Relaxed surfaces of Ba8SnO6 (Amm2)

Miller indices refer to the conventional cell with roughly a = 5.6 Å, b = 5.6 Å, c = 27.6 Å. A slab's termination, or an adsorbate's site, needn't be the most stable one. Unless it was free, the lattice is the bulk crystal's, which may come from another functional.

A (100) slab (16 Ba, 12 O and 2 Sn atoms), relaxed in r2SCAN with the first 15 atoms held:
30
Lattice="5.504 0 0 2.752 13.3001 0 0 0 24.181" pbc="T T F"
Ba 5.504 0.027 10.694
O 5.504 2.637 10.694
Ba 2.752 2.771 10.694
O 2.752 5.142 10.694
Ba 5.504 5.261 10.694
Ba 2.752 7.773 10.694
O 5.504 8.068 10.694
Ba 5.504 10.619 10.694
O 2.752 10.709 10.694
Ba 5.504 2.73 13.487
O 5.504 5.121 13.487
Ba 5.504 7.538 13.487
O 2.752 8.335 13.487
Ba 2.752 10.743 13.487
Sn 5.504 13.288 13.487
Ba 5.504 2.77 7.765
Ba 5.504 7.446 7.839
Ba 2.752 10.76 7.895
O 5.504 5.092 8.096
O 2.752 8.414 8.122
Sn 2.752 0.018 8.269
Ba 2.752 7.842 16.013
O 5.504 8.078 16.045
Ba 2.752 13.298 16.089
O 5.504 2.639 16.151
Ba 5.504 5.237 16.21
O 2.752 10.614 16.153
O 2.752 5.144 16.539
Ba 5.504 10.457 16.601
Ba 2.752 2.788 16.682

A (111) slab (24 Ba, 18 O and 3 Sn atoms), relaxed in r2SCAN with the first 17 atoms held:
45
Lattice="7.843 0 0 -1.9313 13.4439 0 0 0 27.4032" pbc="T T F"
Ba 1.872 6.6 11.745
Ba 5.794 6.832 11.779
O 5.794 9.737 12.207
Sn 1.872 12.288 12.583
Ba 5.794 12.327 12.589
O -0.118 1.466 12.97
Ba -0.118 4.062 13.352
O -0.118 6.838 13.762
O 3.804 7.102 13.801
Ba -0.118 9.362 14.134
Ba 3.804 9.484 14.152
Ba 1.813 1.312 14.929
Ba 5.735 1.272 14.923
O 5.735 3.637 15.272
O 1.813 3.658 15.275
Ba 5.735 6.028 15.624
Ba 1.813 6.26 15.658
Ba 1.541 7.774 8.263
Ba 1.991 12.892 8.425
O 1.927 10.143 8.775
Sn 5.744 12.811 8.856
O 3.851 1.807 9.416
Ba 4.017 4.491 9.529
O 3.484 7.236 9.798
Ba 4.048 9.796 10.003
O 0.097 7.752 10.209
Ba -0.065 10.228 10.329
Ba 1.766 1.829 10.744
Ba 5.814 1.763 10.941
O 2.028 4.248 11.022
O 5.84 4.274 11.263
Ba 1.849 11.661 16.11
O 1.863 9.075 16.417
Sn 5.807 11.535 16.546
O 3.795 0.52 17.017
O 3.809 6.305 17.338
O -0.21 6.544 17.331
Ba 3.771 3.515 17.468
Ba -0.118 3.871 17.813
Ba 3.739 8.512 18.068
Ba -0.012 8.717 18.113
O 1.724 2.466 18.543
O 5.866 2.473 18.489
Ba 1.935 0.244 18.809
Ba 5.686 0.248 18.78

A (011) slab (16 Ba, 12 O and 2 Sn atoms), relaxed in r2SCAN with the first 12 atoms held:
30
Lattice="5.5873 0 0 0 13.5819 0 0 0 26.0158" pbc="T T F"
Ba 0 9.545 11.1
O 2.794 9.682 11.071
Ba 2.794 7.316 11.561
O 0 6.796 11.668
Ba 0 4.298 12.185
Sn 2.794 1.685 12.726
Ba 0 12.541 13.29
O 0 10.219 13.77
Ba 0 7.643 14.303
O 2.794 7.093 14.417
Ba 2.794 4.735 14.905
O 0 4.768 14.898
Ba 0 10.804 7.591
O 0 8.817 8.665
Ba 0 6.357 8.99
Ba 2.794 3.548 9.229
O 2.794 5.81 9.491
O 0 3.493 9.644
O 0 11.974 9.911
Ba 0 1.091 10.244
Ba 2.794 11.846 10.255
Ba 0 2.152 15.625
O 0 13.098 15.719
Ba 0 10.631 16.406
Ba 2.794 13.171 16.38
O 2.794 10.749 16.726
Ba 2.794 8.282 16.762
O 0 7.898 16.86
Ba 0 5.432 17.555
Sn 2.794 3.138 17.819

A (100) slab (16 Ba, 12 O and 2 Sn atoms), relaxed in RPBE with the first 15 atoms held:
30
Lattice="5.6312 0 0 2.8156 13.4303 0 0 0 24.4468" pbc="T T F"
Ba 5.631 0.024 10.782
O 5.631 2.673 10.782
Ba 2.816 2.81 10.782
O 2.816 5.199 10.782
Ba 5.631 5.291 10.782
Ba 2.816 7.853 10.782
O 5.631 8.123 10.782
Ba 5.631 10.709 10.782
O 2.816 10.834 10.782
Ba 5.631 2.766 13.665
O 5.631 5.175 13.665
Ba 5.631 7.598 13.665
O 2.816 8.43 13.665
Ba 2.816 10.84 13.665
Sn 5.631 13.423 13.665
Ba 5.631 2.804 7.762
Ba 5.631 7.488 7.842
Ba 2.816 10.843 7.911
O 5.631 5.134 8.12
O 2.816 8.498 8.148
Sn 2.816 0.019 8.298
Ba 2.816 7.928 16.21
O 5.631 8.144 16.242
O 5.631 2.676 16.379
O 2.816 10.724 16.379
Ba 2.816 13.421 16.366
Ba 5.631 5.265 16.475
O 2.816 5.188 16.8
Ba 5.631 10.54 16.809
Ba 2.816 2.827 16.933

A (100) slab (16 Ba, 12 O and 2 Sn atoms), relaxed in RPBE with the first 15 atoms held:
30
Lattice="5.6312 0 0 2.8156 13.4303 0 0 0 24.4468" pbc="T T F"
Ba 2.816 2.827 6.264
O 2.816 5.188 6.397
Ba 5.631 10.54 6.387
Ba 5.631 5.265 6.722
O 5.631 2.676 6.818
O 2.816 10.724 6.818
Ba 2.816 13.421 6.831
Ba 2.816 7.928 6.987
O 5.631 8.144 6.955
Ba 5.631 2.766 9.532
O 5.631 5.175 9.532
Ba 5.631 7.598 9.532
O 2.816 8.43 9.532
Ba 2.816 10.84 9.532
Sn 5.631 13.423 9.532
Ba 5.631 0.039 12.516
Ba 2.816 2.877 12.544
O 2.816 5.241 12.477
Ba 5.631 5.327 12.507
Ba 5.631 10.639 12.607
O 2.816 10.837 12.644
O 5.631 2.679 12.651
Ba 2.816 7.874 12.813
O 5.631 8.095 12.913
Sn 2.816 0.027 14.993
O 5.631 5.151 15.129
O 2.816 8.532 15.317
Ba 5.631 2.809 15.471
Ba 2.816 10.905 15.471
Ba 5.631 7.498 15.578

A (100) slab with C added as an adsorbate (16 Ba, 1 C, 12 O and 2 Sn atoms), relaxed in RPBE with the first 15 atoms held:
31
Lattice="5.6312 0 0 2.8156 13.4303 0 0 0 24.4468" pbc="T T F"
Ba 2.816 2.827 6.264
O 2.816 5.188 6.397
Ba 5.631 10.54 6.387
Ba 5.631 5.265 6.722
O 5.631 2.676 6.818
O 2.816 10.724 6.818
Ba 2.816 13.421 6.831
Ba 2.816 7.928 6.987
O 5.631 8.144 6.955
Ba 5.631 2.766 9.532
O 5.631 5.175 9.532
Ba 5.631 7.598 9.532
O 2.816 8.43 9.532
Ba 2.816 10.84 9.532
Sn 5.631 13.423 9.532
O 2.775 5.068 12.387
O 2.813 10.861 12.45
Ba 8.431 13.388 12.431
Ba 5.625 5.251 12.464
Ba 2.806 2.767 12.584
Ba 2.806 7.771 12.577
O 5.648 7.963 12.577
Ba 5.618 10.536 12.556
O 5.642 2.579 12.899
O 5.546 5.184 15.084
O 3.075 8.386 15.057
C 5.654 11.42 15.156
Sn 2.824 0.052 15.27
Ba 5.469 7.6 15.441
Ba 2.848 10.779 15.391
Ba 5.621 2.915 15.498

A (100) slab with C added as an adsorbate (16 Ba, 1 C, 12 O and 2 Sn atoms), relaxed in RPBE with the first 15 atoms held:
31
Lattice="5.6312 0 0 2.8156 13.4303 0 0 0 24.4468" pbc="T T F"
Ba 5.631 2.804 6.512
Ba 5.631 7.488 6.592
Ba 2.816 10.843 6.661
O 5.631 5.134 6.87
O 2.816 8.498 6.898
Sn 2.816 0.019 7.048
Ba 5.631 0.024 9.532
O 5.631 2.673 9.532
Ba 2.816 2.81 9.532
O 2.816 5.199 9.532
Ba 5.631 5.291 9.532
Ba 2.816 7.853 9.532
O 5.631 8.123 9.532
Ba 5.631 10.709 9.532
O 2.816 10.834 9.532
Ba 5.606 7.621 12.435
O 2.8 8.361 12.485
Ba 2.804 10.781 12.477
Sn 2.832 0.022 12.726
Ba 5.643 2.904 12.862
O 5.602 5.251 13.055
C 2.865 0.233 14.856
Ba 2.772 7.922 15.035
O 5.659 8.199 14.983
O 2.977 10.78 15.111
Ba 5.64 0.045 15.439
O 5.804 2.804 15.409
Ba 5.537 10.686 15.518
Ba 5.568 5.463 15.62
O 2.862 5.343 15.915
Ba 2.704 2.921 16.123

A (100) slab (16 Ba, 12 O and 2 Sn atoms), relaxed in RPBE with the first 15 atoms held:
30
Lattice="5.6312 0 0 2.8156 13.4303 0 0 0 24.4468" pbc="T T F"
Ba 2.816 2.827 6.264
O 2.816 5.188 6.397
Ba 5.631 10.54 6.387
Ba 5.631 5.265 6.722
O 5.631 2.676 6.818
O 2.816 10.724 6.818
Ba 2.816 13.421 6.831
Ba 2.816 7.928 6.987
O 5.631 8.144 6.955
Ba 5.631 2.766 9.532
O 5.631 5.175 9.532
Ba 5.631 7.598 9.532
O 2.816 8.43 9.532
Ba 2.816 10.84 9.532
Sn 5.631 13.423 9.532
Ba 5.619 0.051 12.479
O 5.632 2.659 12.543
Ba 2.816 2.884 12.53
O 2.705 5.249 12.46
Ba 5.645 5.317 12.488
Ba 5.647 10.627 12.581
O 2.757 10.828 12.615
Ba 2.819 7.876 12.72
O 5.686 8.086 12.769
Sn 2.806 0.038 14.976
O 5.492 5.091 15.112
O 3.178 8.556 15.242
Ba 2.868 10.927 15.406
Ba 5.59 2.773 15.483
Ba 5.455 7.456 15.565
